Relaxed crystal structures

CaAlSnH (P3m1), relaxed in r2SCAN+rVV10:
{"group": "P3m1", "cell": {"a": 4.399, "c": 4.865}, "sites": [["Ca", "1a", 0, 0, 0], ["Al", "1b", "1/3", "2/3", 0.4198], ["Sn", "1c", "2/3", "1/3", 0.5655], ["H", "1b", "1/3", "2/3", 0.0684]]}

CaGaSnH (P3m1), relaxed in r2SCAN+rVV10:
{"group": "P3m1", "cell": {"a": 4.336, "c": 4.906}, "sites": [["Ca", "1a", 0, 0, 0], ["Ga", "1b", "1/3", "2/3", 0.3873], ["Sn", "1c", "2/3", "1/3", 0.5527], ["H", "1b", "1/3", "2/3", 0.0411]]}

AcMgSnH (P4/nmm), relaxed in r2SCAN+rVV10:
{"group": "P4/nmm", "origin": 2, "cell": {"a": 4.603, "c": 8.58}, "sites": [["Ac", "2c", 0.25, 0.25, 0.1389], ["Mg", "2b", 0.75, 0.25, 0.5], ["Sn", "2c", 0.25, 0.25, 0.7101], ["H", "2a", 0.75, 0.25, 0]]}

CaAcSnH (P4/nmm), relaxed in r2SCAN+rVV10:
{"group": "P4/nmm", "origin": 2, "cell": {"a": 4.793, "c": 9.1}, "sites": [["Ac", "2c", 0.25, 0.25, 0.1171], ["Ca", "2b", 0.75, 0.25, 0.5], ["Sn", "2c", 0.25, 0.25, 0.729], ["H", "2a", 0.75, 0.25, 0]]}

CaInSnH (P3m1), relaxed in r2SCAN+rVV10:
{"group": "P3m1", "cell": {"a": 4.562, "c": 5.02}, "sites": [["Ca", "1a", 0, 0, 0], ["In", "1b", "1/3", "2/3", 0.4202], ["Sn", "1c", "2/3", "1/3", 0.5989], ["H", "1b", "1/3", "2/3", 0.0443]]}

AcZnSnH (P3m1), relaxed in r2SCAN:
{"group": "P3m1", "cell": {"a": 4.542, "c": 4.818}, "sites": [["Ac", "1a", 0, 0, 0], ["Zn", "1b", "1/3", "2/3", 0.4407], ["Sn", "1c", "2/3", "1/3", 0.5287], ["H", "1b", "1/3", "2/3", 0.0686]]}

YZnSnH (P3m1), relaxed in r2SCAN:
{"group": "P3m1", "cell": {"a": 4.328, "c": 4.431}, "sites": [["Y", "1a", 0, 0, 0], ["Zn", "1b", "1/3", "2/3", 0.4098], ["Sn", "1c", "2/3", "1/3", 0.5433], ["H", "1b", "1/3", "2/3", 0.0209]]}

AcCdSnH (P3m1), relaxed in r2SCAN+rVV10:
{"group": "P3m1", "cell": {"a": 4.717, "c": 4.804}, "sites": [["Ac", "1a", 0, 0, 0], ["Cd", "1b", "1/3", "2/3", 0.46], ["Sn", "1c", "2/3", "1/3", 0.5394], ["H", "1b", "1/3", "2/3", 0.0315]]}

AcMgSnH (P3m1), relaxed in r2SCAN+rVV10:
{"group": "P3m1", "cell": {"a": 4.742, "c": 4.674}, "sites": [["Ac", "1a", 0, 0, 0], ["Mg", "1b", "1/3", "2/3", 0.4818], ["Sn", "1c", "2/3", "1/3", 0.5133], ["H", "1b", "1/3", "2/3", 0.0241]]}

YMgSnH (P-6m2), relaxed in r2SCAN:
{"group": "P-6m2", "cell": {"a": 4.591, "c": 4.225}, "sites": [["Y", "1a", 0, 0, 0], ["Mg", "1d", "1/3", "2/3", 0.5], ["Sn", "1f", "2/3", "1/3", 0.5], ["H", "1c", "1/3", "2/3", 0]]}

AcBeSnH (P3m1), relaxed in r2SCAN:
{"group": "P3m1", "cell": {"a": 4.388, "c": 4.772}, "sites": [["Ac", "1a", 0, 0, 0], ["Be", "1b", "1/3", "2/3", 0.4234], ["Sn", "1c", "2/3", "1/3", 0.518], ["H", "1b", "1/3", "2/3", 0.1097]]}

ThCuSnH (P3m1), relaxed in r2SCAN:
{"group": "P3m1", "cell": {"a": 4.374, "c": 4.359}, "sites": [["Th", "1a", 0, 0, 0], ["Cu", "1b", "1/3", "2/3", 0.4238], ["Sn", "1c", "2/3", "1/3", 0.5239], ["H", "1b", "1/3", "2/3", 0.0402]]}

ThAgSnH (P3m1), relaxed in r2SCAN+rVV10:
{"group": "P3m1", "cell": {"a": 4.557, "c": 4.328}, "sites": [["Th", "1a", 0, 0, 0], ["Ag", "1b", "1/3", "2/3", 0.4605], ["Sn", "1c", "2/3", "1/3", 0.5315], ["H", "1b", "1/3", "2/3", 0.0107]]}

Cs3AuSn4 (Pmmn), relaxed in r2SCAN+rVV10:
{"group": "Pmmn", "origin": 2, "cell": {"a": 7.458, "b": 13.659, "c": 6.615}, "sites": [["Cs", "2b", 0.25, 0.75, 0.4503], ["Cs", "4e", 0.25, 0.5109, 0.8354], ["Sn", "4f", 0.4569, 0.25, 0.0397], ["Sn", "4e", 0.25, 0.3631, 0.3352], ["Au", "2a", 0.25, 0.25, 0.6867]]}

Rb3AgSn4 (Pmmn), relaxed in r2SCAN+rVV10:
{"group": "Pmmn", "origin": 2, "cell": {"a": 7.171, "b": 12.951, "c": 6.671}, "sites": [["Rb", "2b", 0.25, 0.75, 0.4415], ["Rb", "4e", 0.25, 0.5088, 0.8307], ["Sn", "4f", 0.4662, 0.25, 0.0422], ["Sn", "4e", 0.25, 0.3694, 0.332], ["Ag", "2a", 0.25, 0.25, 0.6863]]}
